Relaxed surfaces of Ag2ZnSiSe4 (I-4)

Miller indices refer to the conventional cell with roughly a = 6.0 Å, c = 11.0 Å. A slab's termination, or an adsorbate's site, needn't be the most stable one. Unless it was free, the lattice is the bulk crystal's, which may come from another functional.

A (001) slab with Ag3Se4Si beyond the crystal's formula (Ag5Se8Si2Zn), relaxed in r2SCAN+rVV10:
16
Lattice="5.9545 0 0 0 5.9545 0 0 0 25.1083" pbc="T T F"
Ag 0 0 8.463
Se 1.949 1.516 8.519
Se 4.006 4.438 8.519
Ag 0 2.977 9.669
Si 2.977 0 9.857
Se 4.398 1.273 11.18
Se 1.557 4.682 11.18
Zn 0 0 12.554
Ag 2.977 2.977 12.554
Se 1.273 1.557 13.928
Se 4.682 4.398 13.928
Si 0 2.977 15.251
Ag 2.977 0 15.44
Ag 0 0 16.646
Se 4.438 1.949 16.589
Se 1.516 4.006 16.589

A (001) slab with AgSe4Zn beyond the crystal's formula (Ag5Se12Si2Zn3), relaxed in r2SCAN+rVV10:
22
Lattice="5.9545 0 0 0 5.9545 0 0 0 27.8759" pbc="T T F"
Se 3.863 0.801 7.343
Se 2.092 5.153 7.343
Zn 0 0 8.55
Ag 2.977 2.977 8.483
Se 1.232 1.606 9.947
Se 4.723 4.348 9.947
Ag 2.977 0 11.203
Si 0 2.977 11.274
Se 4.54 1.71 12.55
Se 1.415 4.244 12.55
Ag 0 0 13.938
Zn 2.977 2.977 13.938
Se 1.71 1.415 15.326
Se 4.244 4.54 15.326
Si 2.977 0 16.602
Ag 0 2.977 16.673
Se 4.348 1.232 17.929
Se 1.606 4.723 17.929
Zn 0 0 19.326
Ag 2.977 2.977 19.393
Se 0.801 2.092 20.532
Se 5.153 3.863 20.532

A (001) slab with AgSe8Si2Zn3 beyond the crystal's formula (Ag3Se12Si3Zn4), relaxed in r2SCAN+rVV10:
22
Lattice="5.9545 0 0 0 5.9545 0 0 0 30.4624" pbc="T T F"
Se 1.409 1.718 8.769
Se 4.546 4.237 8.769
Zn 0 0 9.336
Si 0 2.977 9.996
Se 4.528 1.617 11.168
Se 1.427 4.337 11.168
Zn 2.977 2.977 12.48
Ag 0 0 12.631
Se 1.737 1.435 13.949
Se 4.218 4.52 13.949
Si 2.977 0 15.231
Ag 0 2.977 15.231
Se 4.412 1.24 16.514
Se 1.543 4.714 16.514
Ag 2.977 2.977 17.831
Zn 0 0 17.982
Se 1.36 1.551 19.294
Se 4.594 4.404 19.294
Si 0 2.977 20.466
Zn 2.977 2.977 21.126
Se 4.695 1.569 21.694
Se 1.26 4.386 21.694

A (001) slab with AgSe6Si beyond the crystal's formula (Ag3Se10Si2Zn, net moment 1 μB), relaxed in r2SCAN+rVV10:
16
Lattice="5.9545 0 0 0 5.9545 0 0 0 27.8759" pbc="T T F"
Se 5.863 0.07 8.976
Se 1.308 1.737 10.083
Se 4.459 4.316 10.065
Ag 2.899 0.048 11.438
Si 5.858 3.034 11.36
Se 4.469 1.782 12.679
Se 1.289 4.297 12.671
Ag 5.844 0.05 14.056
Zn 2.876 3.041 14.055
Se 1.622 1.439 15.425
Se 4.135 4.619 15.447
Ag 5.872 3.03 16.673
Si 2.877 0.061 16.751
Se 4.166 1.467 18.033
Se 1.587 4.618 18.04
Se 5.849 0.065 19.134
